Relaxed surfaces of MnRb4Cl6 (R-3c)

Miller indices refer to the conventional cell with roughly a = 12.3 Å, c = 15.4 Å. A slab's termination, or an adsorbate's site, needn't be the most stable one. Unless it was free, the lattice is the bulk crystal's, which may come from another functional.

A (10-11) slab (24 Cl, 4 Mn and 16 Rb atoms), relaxed in r2SCAN+rVV10+U with the first 24 atoms held:
44
Lattice="8.7418 0 0 -0.1837 8.7398 0 0 0 33.2983" pbc="T T F"
Cl 7.9 6.462 12.241
Cl 6.111 0.785 12.319
Mn 8.558 0.18 12.858
Cl 2.08 8.314 13.396
Cl 0.291 2.638 13.474
Rb 5.082 6.756 13.912
Cl 3.529 3.973 14.782
Rb 6.281 2.41 15.042
Rb 0.711 5.65 15.042
Cl 7.718 8.431 15.302
Rb 1.91 1.303 16.172
Cl 6.451 5.166 16.61
Cl 3.347 7.074 16.688
Mn 4.003 4.64 17.227
Cl 4.66 2.206 17.765
Cl 1.556 4.114 17.843
Rb 6.097 7.977 18.281
Cl 0.289 0.848 19.151
Rb 7.296 3.63 19.411
Rb 1.726 6.87 19.411
Cl 4.478 5.307 19.671
Rb 2.925 2.523 20.541
Cl 7.716 6.642 20.979
Cl 5.927 0.965 21.057
Cl 4.193 6.273 7.687
Cl 4.997 2.21 8.906
Mn 3.92 4.297 8.874
Cl 1.608 4.01 9.324
Rb 6.242 7.95 9.529
Rb 2.017 6.956 10.402
Cl 0.395 0.716 10.461
Rb 7.486 3.469 10.741
Cl 4.663 5.169 11.072
Rb 3.081 2.322 11.844
Mn 8.346 0.36 21.603
Cl 0.044 2.812 22.133
Cl 1.939 8.501 22.253
Rb 4.902 6.902 22.553
Cl 3.408 4.149 23.448
Rb 0.598 5.781 23.702
Rb 6.104 2.583 24.002
Cl 7.515 8.531 23.987
Rb 1.448 1.854 24.848
Cl 8.142 3.93 25.879

A (11-20) slab (24 Cl, 4 Mn and 16 Rb atoms), relaxed in r2SCAN+rVV10+U:
44
Lattice="8.7418 0 0 0.3675 12.4865 0 0 0 26.5503" pbc="T T F"
Cl 0.641 1.289 8.115
Cl 3.913 4.954 8.115
Rb 1.351 7.093 8.131
Rb 3.571 11.637 8.131
Rb 6.648 3.122 8.732
Cl 4.084 8.477 8.958
Cl 0.839 10.253 8.958
Cl 7.133 6.249 9.371
Cl 6.531 12.481 9.371
Mn 4.62 6.25 10.14
Rb 6.832 9.365 10.124
Mn 9.043 12.48 10.14
Rb 2.277 3.122 10.151
Cl 2.408 0.06 11.06
Cl 2.147 6.183 11.06
Cl 8.252 2.185 11.467
Cl 5.044 4.058 11.467
Rb 2.461 9.365 11.859
Cl 5.271 7.594 12.246
Cl 8.393 11.136 12.246
Rb 5.414 0.806 12.501
Rb 7.883 5.438 12.501
Rb 1.043 0.806 14.049
Rb 3.512 5.438 14.049
Cl 0.9 7.594 14.304
Cl 4.022 11.136 14.304
Rb 6.832 9.365 14.691
Cl 3.881 2.185 15.083
Cl 0.673 4.058 15.083
Cl 6.779 0.06 15.491
Cl 6.518 6.183 15.491
Rb 6.648 3.122 16.4
Mn 0.25 6.25 16.411
Rb 2.461 9.365 16.426
Mn 4.672 12.48 16.411
Cl 2.762 6.249 17.18
Cl 2.16 12.481 17.18
Cl 8.454 8.477 17.592
Cl 5.209 10.253 17.592
Rb 2.277 3.122 17.818
Cl 5.012 1.289 18.436
Cl 8.284 4.954 18.436
Rb 5.722 7.093 18.419
Rb 7.941 11.637 18.419

A (10-11) slab (24 Cl, 4 Mn and 16 Rb atoms), relaxed in r2SCAN+rVV10+U with the first 22 atoms held:
44
Lattice="8.7418 0 0 -0.1837 8.7398 0 0 0 32.506" pbc="T T F"
Rb 2.925 2.523 12.319
Cl 5.927 0.965 12.835
Cl 7.716 6.642 12.757
Mn 8.374 0.36 13.374
Cl 1.896 8.494 13.912
Cl 0.107 2.817 13.99
Rb 4.898 6.936 14.428
Cl 3.345 4.153 15.298
Rb 6.097 2.59 15.558
Rb 0.528 5.829 15.558
Cl 7.534 8.611 15.818
Rb 1.726 1.483 16.688
Cl 6.267 5.346 17.126
Cl 3.163 7.254 17.204
Mn 3.82 4.82 17.743
Cl 4.476 2.386 18.281
Cl 1.373 4.294 18.359
Rb 5.913 8.157 18.797
Cl 0.105 1.028 19.667
Rb 7.112 3.81 19.927
Rb 1.542 7.05 19.927
Cl 4.294 5.486 20.187
Rb 2.076 1.168 8.161
Cl 6.364 5.266 8.462
Cl 3.311 7.053 8.517
Mn 4.145 4.765 9.246
Cl 4.739 2.288 9.437
Cl 1.747 4.041 9.52
Rb 6.002 8.035 10.072
Cl 0.303 0.8 10.892
Rb 7.357 3.626 11.072
Rb 1.67 6.755 11.198
Cl 4.49 5.317 11.642
Rb 2.716 2.727 21.156
Cl 7.55 6.788 21.42
Cl 5.738 1.154 21.574
Mn 8.202 0.515 22.168
Cl 1.722 8.633 22.705
Cl 8.522 2.963 22.817
Rb 4.705 7.121 22.946
Cl 3.39 4.471 24.005
Rb 0.537 5.913 24.032
Rb 5.77 2.489 24.444
Cl 7.247 8.501 24.489

A (02-21) slab (36 Cl, 6 Mn and 24 Rb atoms), relaxed in r2SCAN+rVV10+U with the first 35 atoms held:
66
Lattice="12.2321 0 0 -6.1161 10.8923 0 0 0 32.3322" pbc="T T F"
Cl -2.088 5.992 12.264
Cl 1.28 0.865 12.563
Rb 3.849 5.964 12.961
Mn 0 7.311 13.004
Rb -3.849 8.657 13.047
Cl 4.836 2.864 13.445
Cl 2.088 8.629 13.743
Cl 6.924 5.766 14.152
Rb 6.116 0.074 14.257
Rb 10.65 0.074 14.257
Cl 0.808 5.274 14.361
Cl 8.204 2.41 14.77
Cl -1.28 8.175 15.068
Rb 2.267 2.382 15.466
Mn 6.116 3.729 15.509
Rb -2.267 5.076 15.552
Cl -4.836 10.175 15.95
Cl 4.028 5.048 16.249
Cl -0.808 2.185 16.657
Rb 1.582 7.384 16.762
Rb 6.116 7.384 16.762
Cl 5.308 1.692 16.866
Cl 4.028 9.721 17.275
Cl 7.396 4.594 17.573
Mn 0 0.147 18.014
Rb -2.267 9.693 17.971
Rb 8.383 1.494 18.058
Cl -1.28 6.593 18.456
Cl 2.088 1.466 18.754
Cl 0.808 9.495 19.163
Rb 0 3.803 19.267
Rb 4.534 3.803 19.267
Cl 6.924 9.003 19.372
Cl 2.088 6.14 19.78
Cl 10.953 1.012 20.078
Rb 10.147 2.145 8.029
Cl 4.737 9.93 8.456
Cl 8.741 4.884 8.681
Rb 6.19 7.012 8.999
Cl 0.834 1.894 9.122
Rb -1.627 7.296 9.391
Cl -4.004 9.453 9.764
Cl 4.854 4.468 10.193
Mn 6.175 10.778 10.393
Rb 3.726 1.482 10.556
Rb 2.433 9.432 10.638
Cl 1.192 6.532 10.908
Cl 10.038 1.333 11.186
Cl -0.754 9.461 11.606
Rb 0.032 3.658 11.653
Rb 7.668 3.806 11.675
Cl 5.367 8.805 11.809
Rb 3.802 8.79 20.439
Rb 8.47 6.142 20.559
Mn -0.026 7.542 20.589
Cl 7.243 2.972 20.934
Cl -2.058 8.952 21.26
Rb 1.621 0.178 21.634
Cl -0.814 5.532 21.86
Cl 5.373 5.995 22.073
Cl 3.7 2.618 22.214
Rb 6.197 0.233 22.381
Cl 1.427 8.354 22.539
Mn 5.827 3.753 22.707
Rb 2.168 5.39 23.014
Cl 6.5 2.754 24.646

A (01-12) slab (24 Cl, 4 Mn and 16 Rb atoms), relaxed in r2SCAN+rVV10+U with the first 20 atoms held:
44
Lattice="8.7418 0 0 0 12.2321 0 0 0 29.2118" pbc="T T F"
Rb 1.079 8.383 12.024
Rb 5.45 9.965 12.024
Mn 0 0 12.832
Mn 4.371 6.116 12.832
Cl 6.818 6.924 12.776
Cl 2.447 11.424 12.776
Cl 6.295 0.808 12.887
Cl 1.924 5.308 12.887
Rb 3.292 2.267 13.639
Rb 7.663 3.849 13.639
Cl 3.714 8.204 14.193
Cl 8.085 10.144 14.193
Cl 0.475 1.28 15.018
Cl 4.845 4.836 15.018
Rb 6.464 0 15.953
Rb 2.094 6.116 15.953
Rb 6.464 7.698 15.953
Rb 2.094 10.65 15.953
Cl 3.713 1.28 16.888
Cl 8.084 4.836 16.888
Cl 3.997 1.873 8.386
Cl 8.368 4.244 8.387
Rb 6.514 6.296 9.533
Rb 2.143 12.054 9.533
Rb 6.789 1.845 9.696
Rb 2.418 4.272 9.696
Cl 3.795 7.455 10.626
Cl 8.166 10.893 10.626
Cl 0.74 1.987 11.497
Cl 5.111 4.129 11.497
Cl 0.524 8.34 17.582
Cl 4.895 10.008 17.582
Rb 0.805 2.212 18.215
Rb 5.176 3.904 18.215
Cl 6.507 0.976 18.981
Cl 2.136 5.14 18.981
Mn 8.656 6.389 18.965
Mn 4.285 11.959 18.965
Cl 6.216 6.797 19.136
Cl 1.845 11.551 19.136
Rb 3.262 8.289 20.032
Rb 7.633 10.059 20.032
Cl 0.367 7.37 21.092
Cl 4.738 10.977 21.092

A (12-32) slab (36 Cl, 6 Mn and 24 Rb atoms), relaxed in r2SCAN+rVV10+U with the first 27 atoms held:
66
Lattice="12.492 0 0 0.2571 15.0325 0 0 0 28.4595" pbc="T T F"
Cl 7.755 4.597 11.975
Rb 0.967 4.997 12.227
Cl 4.203 3.894 12.382
Mn 6.375 2.54 12.687
Mn 6.503 10.056 12.687
Cl 8.547 1.185 12.993
Rb 11.782 0.082 13.147
Cl 4.994 0.482 13.399
Rb 3.444 12.613 13.545
Cl 0.258 11.832 13.783
Cl 4.331 9.328 13.869
Rb 5.664 6.311 14.066
Cl 6.631 12.135 14.206
Cl 7.884 8.715 14.402
Rb 9.562 3.809 14.465
Cl 11.369 6.42 14.527
Rb 9.69 11.326 14.465
Cl 0.13 3 14.723
Rb 1.096 8.824 14.863
Cl 6.502 3.303 15.146
Cl 2.429 5.807 15.06
Rb 3.316 2.522 15.384
Cl 1.766 14.653 15.53
Rb 7.213 0.021 15.783
Cl 10.706 13.95 15.937
Mn 0.257 5.079 16.242
Mn 0.386 12.595 16.242
Cl 0.892 0.826 7.565
Mn 12.438 0.212 9.548
Cl 2.587 5.553 9.498
Rb 5.611 5.18 9.746
Rb 2.966 2.15 9.892
Rb 9.249 2.362 10.021
Cl 10.545 14.301 9.967
Cl 6.193 1.866 10.175
Rb 11.9 11.372 10.701
Cl 12.294 2.299 10.826
Rb 3.272 8.572 10.762
Cl 1.674 13.94 10.878
Cl 5.105 11.299 11.023
Cl 6.398 7.935 11.208
Rb 7.169 13.744 11.328
Cl 8.766 10.772 11.499
Cl 0.196 8.428 11.626
Rb 9.566 7.6 11.928
Cl 2.563 11.314 16.56
Rb 5.764 10.162 16.652
Cl 11.487 10.481 16.907
Rb 9.773 7.573 17.085
Cl 6.474 6.836 17.25
Cl 10.422 4.314 17.43
Rb 12.009 1.32 17.516
Cl 0.466 7.141 17.747
Cl 1.494 3.661 17.893
Cl 5.133 1.572 17.952
Cl 6.784 12.849 17.993
Rb 3.78 13.954 18.165
Rb 7.242 3.834 18.364
Rb 3.455 5.966 18.365
Cl 0.418 13.243 18.727
Rb 9.668 12.243 18.862
Rb 1.273 9.96 19.119
Cl 4.335 8.988 19.429
Cl 8.264 9.263 19.436
Mn 6.414 7.812 19.5
Cl 6.105 5.837 20.689

A (01-11) slab (48 Cl, 8 Mn and 32 Rb atoms), relaxed in r2SCAN+rVV10+U with the first 41 atoms held:
88
Lattice="12.2321 0 0 -6.1161 18.7379 0 0 0 28.7049" pbc="T T F"
Cl 7.396 3.84 11.946
Cl 0.808 10.568 11.947
Rb 1.582 0.934 11.982
Rb 6.116 0.934 11.982
Cl 6.924 10.038 12.017
Cl 1.28 16.766 12.018
Rb 8.383 6.956 12.308
Cl -4.028 13.436 12.319
Mn 0 8.242 12.71
Cl 4.028 3.048 13.101
Rb 3.849 9.528 13.112
Cl 5.308 6.447 13.404
Rb -1.582 15.551 13.438
Rb 6.116 15.551 13.438
Cl 4.836 18.457 13.403
Cl -0.808 5.916 13.473
Cl 4.836 12.645 13.474
Rb 9.965 2.835 13.765
Cl -2.088 9.315 13.775
Mn 6.116 4.121 14.167
Rb 2.267 5.407 14.568
Cl -4.028 17.665 14.558
Cl 6.924 1.795 14.93
Cl 0.808 2.326 14.86
Cl 1.28 8.524 14.93
Rb 0 11.43 14.895
Rb 7.698 11.43 14.895
Cl 1.28 14.336 14.859
Cl 8.204 5.194 15.232
Rb 2.267 17.452 15.221
Mn 0 0 15.623
Rb 3.849 1.286 16.025
Cl -2.088 13.544 16.014
Cl 4.836 10.214 16.315
Cl -0.808 16.943 16.316
Cl 4.836 4.402 16.387
Rb -1.582 7.308 16.351
Rb 6.116 7.308 16.351
Cl 5.308 16.412 16.386
Cl 10.144 1.073 16.688
Rb 3.849 13.331 16.677
Cl 3.662 7.258 8.047
Rb 6.12 9.027 8.742
Rb 8.218 3.318 8.927
Cl 0.982 18.389 8.863
Cl 7.458 12.022 9.07
Cl 7.558 6.303 9.239
Rb 1.627 9.162 9.178
Rb -3.846 14.959 9.41
Cl 2.559 2.844 9.702
Cl -0.515 14.371 9.796
Mn -0.117 16.68 10.038
Cl 4.054 11.236 10.19
Rb 0.244 4.896 10.325
Rb 3.908 17.841 10.333
Rb 4.544 5.242 10.387
Cl 10.707 2.158 10.517
Cl -1.175 7.991 10.483
Cl 5.276 14.772 10.474
Cl -2.247 17.457 10.818
Rb -2.343 10.948 10.928
Mn 6.083 12.286 11.154
Rb 2.296 13.532 11.63
Cl 2.084 7.187 11.731
Mn 0.05 14.672 17.181
Cl 8.344 9.451 17.441
Rb -3.768 15.912 17.422
Cl 1.284 6.036 17.717
Cl 1.222 0.123 17.849
Cl 0.935 12.249 17.8
Rb 7.643 2.954 17.928
Rb 2.192 9.218 18.055
Cl 2.086 15.741 18.122
Rb -0.038 2.971 18.282
Mn 6.262 10.274 18.289
Cl 6.712 12.571 18.483
Cl 9.98 5.302 18.815
Rb -2.053 11.763 18.99
Cl 4.689 1.911 19.066
Rb 4.481 17.718 19.185
Cl -1.315 14.864 19.258
Cl 5.16 8.543 19.431
Cl -0.619 8.687 19.487
Rb 3.789 4.824 19.564
Mn -0.281 6.345 19.619
Rb -0.004 17.899 19.599
Cl 8.594 0.988 20.22
Cl 0.89 4.977 21.08

A (10-10) slab (36 Cl, 6 Mn and 24 Rb atoms), relaxed in r2SCAN+rVV10+U:
66
Lattice="12.2321 0 0 0 15.4561 0 0 0 26.3067" pbc="T T F"
Cl 1.271 3.744 7.994
Cl 10.961 11.473 7.994
Cl 5.439 1.303 8.388
Cl 6.793 9.031 8.388
Rb 0.126 6.394 9.223
Rb 12.106 14.122 9.224
Rb 8.284 1.441 9.327
Rb 3.949 9.169 9.327
Cl 10.238 4.012 9.395
Cl 1.994 11.74 9.395
Rb 7.892 6.453 9.675
Rb 4.339 14.181 9.675
Mn 0.131 2.723 9.84
Mn 12.101 10.45 9.84
Rb 3.925 3.564 9.926
Rb 8.307 11.291 9.926
Cl 1.911 0.953 9.999
Cl 10.321 8.681 9.998
Cl 10.927 1.048 11.157
Cl 1.305 8.776 11.157
Cl 7.017 3.702 11.291
Cl 4.841 6.566 11.342
Cl 5.215 11.429 11.291
Cl 7.391 14.294 11.342
Cl 0.837 4.197 11.649
Cl 11.395 11.924 11.65
Rb 9.954 3.863 12.805
Rb 2.278 11.591 12.805
Cl 8.174 6.684 12.94
Cl 4.058 14.412 12.94
Rb 1.565 1.288 13.154
Rb 6.191 1.288 13.153
Mn 6.116 5.152 13.153
Rb 6.041 9.016 13.154
Rb 10.667 9.016 13.153
Mn 6.116 12.88 13.153
Cl 4.058 3.62 13.367
Cl 8.174 11.348 13.367
Rb 2.278 6.441 13.502
Rb 9.954 14.169 13.501
Cl 11.395 6.108 14.657
Cl 0.837 13.836 14.657
Cl 7.391 3.738 14.964
Cl 5.215 6.602 15.016
Cl 4.841 11.466 14.965
Cl 7.017 14.331 15.015
Cl 10.927 1.528 15.149
Cl 1.305 9.256 15.149
Cl 1.911 1.623 16.308
Cl 10.321 9.351 16.308
Rb 8.307 6.741 16.381
Rb 3.925 14.469 16.381
Mn 12.101 7.582 16.466
Mn 0.131 15.31 16.466
Rb 4.34 3.851 16.632
Rb 7.893 11.579 16.632
Cl 1.994 6.292 16.912
Cl 10.238 14.02 16.911
Rb 8.283 1.135 16.98
Rb 3.948 8.863 16.98
Rb 12.106 3.91 17.084
Rb 0.126 11.638 17.083
Cl 5.439 1.273 17.919
Cl 6.794 9.001 17.918
Cl 10.961 6.56 18.313
Cl 1.271 14.287 18.313

A (11-23) slab (36 Cl, 6 Mn and 24 Rb atoms), relaxed in r2SCAN+rVV10+U with the first 27 atoms held:
66
Lattice="8.7418 0 0 -0.1837 19.3813 0 0 0 28.0424" pbc="T T F"
Cl 0.657 1.538 11.907
Mn 4.371 5.79 11.899
Cl 8.085 10.042 11.89
Cl 1.924 5.043 12.212
Cl 8.084 17.465 12.211
Cl 3.714 8.205 12.515
Rb 6.464 12.586 12.884
Rb 7.663 3.904 13.393
Rb 2.094 11.088 13.393
Cl 3.713 14.098 13.357
Cl 6.295 0.783 13.661
Rb 5.266 16.975 13.835
Mn 0 0 13.869
Rb 3.292 2.406 13.903
Cl 2.263 18.598 14.077
Rb 6.464 8.293 14.344
Rb 0.895 15.477 14.344
Cl 4.845 5.283 14.381
Rb 2.094 6.796 14.854
Cl 4.844 11.176 15.223
Cl 0.475 1.916 15.527
Cl 6.634 14.339 15.526
Cl 0.473 9.339 15.848
Mn 4.187 13.591 15.839
Cl 7.901 17.843 15.831
Cl 8.084 5.885 16.151
Cl 1.74 12.844 16.152
Cl 8.203 2.084 8.239
Rb 5.655 3.771 8.195
Cl 8.224 9.762 8.279
Cl 3.962 1.047 8.599
Cl 3.801 6.242 9.396
Rb 1.994 3.308 9.523
Cl 6.402 12.527 9.633
Rb 7.434 15.602 9.672
Rb 5.388 9.113 9.8
Cl 2.397 10.86 10.025
Mn -0.051 11.382 9.959
Rb 3.474 13.84 10.122
Rb 6.532 0.536 10.424
Rb 1.048 7.681 10.369
Cl 4.703 16.711 10.549
Rb 2.219 18.648 10.675
Cl 5.016 3.425 11.334
Cl 0.497 13.521 11.313
Cl 6.784 6.562 11.52
Cl 3.491 15.944 16.493
Rb 6.508 0.968 16.831
Cl 3.681 2.487 17.198
Rb 7.45 11.608 17.32
Rb 1.875 18.762 17.376
Rb 5.113 5.429 17.718
Mn 8.618 7.947 17.743
Cl 6.179 8.447 17.707
Rb 3.219 10.073 17.909
Cl 2.11 6.857 18.081
Rb 0.874 3.825 18.336
Cl 4.755 13.061 18.296
Rb 6.221 16.247 18.265
Rb 2.02 14.438 19.049
Cl 4.591 19.018 19.238
Cl 6.615 3.039 19.327
Cl 0.348 9.687 19.364
Cl 0.287 16.874 19.356
Mn 4.471 1.979 19.503
Cl 2.877 3.059 20.734
